Relaxed point defects in AgCuCdGeSe4 (I-4)

Each is one defect in a periodic cell, named by the atoms that it adds and removes. Nearby atoms may have rearranged, and its site needn't be the most stable one. Unless it was free, the lattice is the bulk crystal's, which may come from another functional.

One interstitial Co atom (Ag6Cd6CoCu6Ge6Se24, charge +3, atomic moments summing to 1.9 μB), loosely relaxed in r2SCAN:
49
Lattice="2.9434 -8.8303 -5.6965 2.9434 8.8303 -5.6965 8.8303 -2.9434 5.6965" pbc="T T T"
Cd 5.881 -2.962 -8.599
Ge 8.624 0.01 -8.544
Se 7.288 -1.265 -7.061
Se 4.401 1.285 -7.109
Se 4.439 -4.607 -7.044
Cu 5.899 -5.914 -5.694
Ag 2.944 -2.971 -5.663
Ag 8.795 -2.9 -5.697
Cu 5.828 0.025 -5.69
Ag 3.029 3.017 -5.718
Ag 8.798 3.011 -5.599
Se 4.552 -7.372 -4.359
Se 7.12 -4.371 -4.329
Se 12.957 -4.445 -4.297
Se 4.643 -1.524 -4.308
Se 10.524 -1.515 -4.33
Se 7.138 1.483 -4.309
Se 4.699 4.443 -4.313
Co 8.823 -8.773 -2.944
Cd 2.92 -5.838 -2.863
Ge 11.789 -2.925 -2.858
Cd 2.963 -0.042 -2.877
Cd 8.846 -0.012 -2.881
Ge 5.877 2.931 -2.872
Cd 8.847 -5.656 -2.838
Ge 5.894 -2.943 -2.844
Ge 11.785 2.923 -2.819
Cd 8.834 5.633 -2.828
Se 10.32 -10.073 -1.485
Se 7.294 -7.572 -1.471
Se 4.47 -4.207 -1.408
Se 1.447 -1.667 -1.387
Se 7.372 -1.707 -1.403
Se 4.416 1.69 -1.429
Se 10.311 1.673 -1.391
Se 10.391 -4.157 -1.345
Se 7.253 4.17 -1.337
Ag 5.876 -0.018 -0.153
Cu 2.997 -2.924 -0.051
Cu 8.805 -8.833 -0.032
Cu 8.867 -2.916 0.004
Cu 8.785 2.918 -0.038
Ag 11.725 5.783 0.058
Se 10.18 -1.428 1.341
Se 10.051 -7.331 1.379
Se 7.647 -4.456 1.381
Se 4.232 -1.392 1.518
Se 7.549 1.375 1.495
Ge 9.025 -0.03 2.858

One interstitial Co atom (Ag6Cd6CoCu6Ge6Se24, charge +1, atomic moments summing to 1.9 μB), relaxed in r2SCAN:
49
Lattice="2.9434 -8.8303 -5.6965 2.9434 8.8303 -5.6965 8.8303 -2.9434 5.6965" pbc="T T T"
Cd 6.234 -2.94 -8.518
Se 4.629 -4.637 -7.072
Se 4.404 1.306 -7.069
Se 7.435 -1.145 -7.031
Ag 8.872 -2.888 -5.715
Ag 8.85 2.907 -5.693
Cu 5.821 0.012 -5.649
Ag 2.913 8.707 -5.626
Cu 6.031 -5.999 -5.531
Se 4.732 4.33 -4.36
Se 4.614 -7.431 -4.284
Se 7.178 -4.325 -4.323
Se 4.592 -1.563 -4.344
Se 10.588 -1.487 -4.315
Se 7.168 1.462 -4.291
Se 12.986 -4.528 -4.13
Co 12.003 -6.649 -3.126
Cd 2.962 -5.846 -2.857
Cd 8.817 -5.824 -2.874
Ge 5.885 -2.944 -2.869
Cd 2.965 -0.075 -2.864
Cd 8.889 0.006 -2.851
Ge 5.948 -8.796 -2.826
Ge 11.778 -2.886 -2.79
Ge 5.951 2.919 -2.849
Se 4.419 1.701 -1.454
Se 7.405 -7.548 -1.392
Se 4.494 -4.206 -1.393
Se 10.285 -4.132 -1.37
Se 1.461 -1.702 -1.363
Se 7.364 -1.7 -1.439
Se 10.335 1.714 -1.382
Se 7.344 4.236 -1.4
Se 10.389 -10.092 -1.304
Ag 11.816 -5.921 -0.328
Ag 5.682 -0.176 -0.225
Cu 8.893 -8.775 0.036
Cu 3.004 -2.939 -0.023
Ag 11.739 0.026 0.032
Cu 8.73 2.917 0.028
Cu 8.761 -2.945 0.054
Se 7.347 1.388 1.237
Se 10.159 -7.257 1.376
Se 7.566 -4.477 1.422
Se 10.101 -1.494 1.389
Se 4.207 -1.48 1.457
Ge 8.863 -5.892 2.86
Cd 5.957 -2.929 2.875
Ge 8.92 -0.118 2.911

One interstitial Co atom (Ag6Cd6CoCu6Ge6Se24, charge -1), relaxed in r2SCAN:
49
Lattice="2.9434 -8.8303 -5.6965 2.9434 8.8303 -5.6965 8.8303 -2.9434 5.6965" pbc="T T T"
Cd 6.069 -3.037 -8.595
Se 7.375 -1.217 -7.129
Se 4.38 1.34 -7.105
Se 4.664 -4.501 -6.886
Ag 8.844 -2.901 -5.734
Cu 5.834 0.009 -5.735
Cu 6.028 -6 -5.577
Ag 2.89 2.909 -5.563
Ag 14.589 -3.149 -5.494
Se 10.519 -1.411 -4.371
Se 4.745 4.345 -4.412
Se 4.604 -7.432 -4.327
Se 7.176 -4.331 -4.293
Se 4.581 -1.483 -4.327
Se 7.148 1.47 -4.339
Se 12.835 -4.617 -4.164
Co 12.249 -6.7 -3.009
Cd 2.936 -5.849 -2.901
Cd 8.858 -5.804 -2.861
Ge 5.881 -2.897 -2.897
Ge 11.738 -2.869 -2.872
Cd 8.833 0.008 -2.891
Ge 5.931 2.938 -2.891
Ge 11.772 2.919 -2.87
Ge 5.908 -8.8 -2.842
Cd 2.931 -0.038 -2.828
Se 4.454 1.695 -1.452
Se 7.369 -7.542 -1.419
Se 4.464 -4.176 -1.445
Se 10.26 -4.07 -1.38
Se 1.392 -1.686 -1.369
Se 7.33 -1.665 -1.424
Se 10.362 1.632 -1.412
Se 7.333 4.233 -1.44
Se 10.418 -10.128 -1.332
Ag 11.762 -5.822 -0.275
Cu 2.998 -2.891 -0.064
Ag 5.854 -0.033 -0.073
Cu 8.802 2.852 -0.144
Cu 8.911 -8.781 -0.046
Ag 5.874 -5.898 -0.037
Cu 8.729 -2.939 0.042
Se 10.144 -7.243 1.32
Se 7.438 1.555 1.306
Se 7.522 -4.469 1.412
Se 10.062 -1.545 1.427
Se 4.209 -1.425 1.405
Cd 5.924 -2.885 2.883
Ge 8.898 -0.014 2.873

One interstitial Co atom (Ag6Cd6CoCu6Ge6Se24, atomic moments summing to 1.1 μB), relaxed in r2SCAN:
49
Lattice="2.9434 -8.8303 -5.6965 2.9434 8.8303 -5.6965 8.8303 -2.9434 5.6965" pbc="T T T"
Ag 5.83 -0.183 -11.253
Cd 6.127 -2.954 -8.539
Se 7.42 -1.176 -7.065
Se 4.4 1.315 -7.094
Se 4.666 -4.587 -6.992
Ag 8.877 -2.898 -5.722
Cu 5.823 0.003 -5.678
Ag 8.845 2.883 -5.702
Ag 2.904 2.928 -5.609
Cu 6.054 -5.985 -5.515
Se 4.717 4.352 -4.365
Se 4.621 -7.434 -4.304
Se 7.21 -4.325 -4.281
Se 4.595 -1.557 -4.341
Se 10.561 -1.442 -4.331
Se 7.143 1.466 -4.302
Se 12.91 -4.53 -4.139
Co 12.14 -6.75 -3.085
Cd 2.965 -5.852 -2.877
Cd 8.89 -5.813 -2.855
Ge 5.895 -2.93 -2.868
Cd 8.864 0.02 -2.859
Ge 5.929 2.936 -2.858
Ge 5.938 -8.8 -2.833
Ge 11.752 -2.868 -2.822
Cd 2.976 -0.077 -2.847
Se 4.419 1.708 -1.451
Se 7.407 -7.55 -1.412
Se 4.494 -4.207 -1.405
Se 10.282 -4.08 -1.357
Se 1.445 -1.706 -1.366
Se 7.348 -1.673 -1.424
Se 10.355 1.681 -1.381
Se 7.346 4.228 -1.422
Se 10.406 -10.153 -1.312
Ag 11.779 -5.894 -0.321
Ag 5.739 -0.108 -0.156
Cu 8.922 -8.791 -0.018
Cu 3.005 -2.936 -0.036
Cu 8.78 2.892 -0.027
Cu 8.726 -2.936 0.062
Se 7.367 1.477 1.246
Se 10.157 -7.266 1.355
Se 7.548 -4.49 1.42
Se 4.207 -1.465 1.436
Se 10.099 -1.547 1.422
Ge 8.859 -5.907 2.85
Cd 5.94 -2.921 2.877
Ge 8.916 -0.104 2.911

One interstitial Co atom (Ag6Cd6CoCu6Ge6Se24, charge +2, atomic moments summing to 2.8 μB), relaxed in r2SCAN:
49
Lattice="2.9434 -8.8303 -5.6965 2.9434 8.8303 -5.6965 8.8303 -2.9434 5.6965" pbc="T T T"
Cd 5.877 -2.971 -8.6
Ge 8.595 -0.012 -8.564
Cd 5.837 2.965 -8.56
Se 4.419 -4.616 -7.064
Se 7.276 -1.274 -7.068
Se 4.367 1.273 -7.115
Cu 5.876 -5.932 -5.719
Ag 2.931 -2.993 -5.657
Ag 8.77 -2.907 -5.684
Cu 5.809 0.018 -5.701
Ag 3.001 3.015 -5.708
Ag 8.782 3.007 -5.593
Se 4.534 -7.38 -4.376
Se 12.937 -4.464 -4.299
Se 7.099 -4.402 -4.341
Se 4.627 -1.532 -4.325
Se 10.51 -1.522 -4.345
Se 7.126 1.462 -4.324
Se 4.687 4.432 -4.323
Co 8.814 -8.796 -2.956
Cd 8.85 -5.663 -2.86
Ge 5.876 -2.955 -2.869
Ge 11.771 -2.932 -2.867
Cd 2.953 -0.061 -2.883
Cd 8.832 -0.025 -2.882
Ge 5.868 2.917 -2.89
Ge 11.761 2.903 -2.837
Cd 8.823 5.622 -2.834
Se 10.316 -10.077 -1.494
Se 7.266 -7.579 -1.515
Se 4.456 -4.226 -1.428
Se 10.384 -4.176 -1.356
Se 1.424 -1.687 -1.401
Se 7.345 -1.725 -1.42
Se 4.408 1.677 -1.449
Se 10.291 1.67 -1.401
Se 7.224 4.17 -1.356
Ag 5.873 -0.017 -0.156
Cu 8.773 -8.833 -0.068
Cu 2.989 -2.935 -0.065
Cu 8.759 2.928 -0.057
Cu 8.859 -2.925 -0.02
Ag 11.706 5.764 0.062
Se 10.163 -1.456 1.333
Se 10.031 -7.355 1.365
Se 7.638 -4.459 1.369
Se 4.214 -1.398 1.505
Se 7.547 1.358 1.477
Ge 9.02 -0.041 2.839
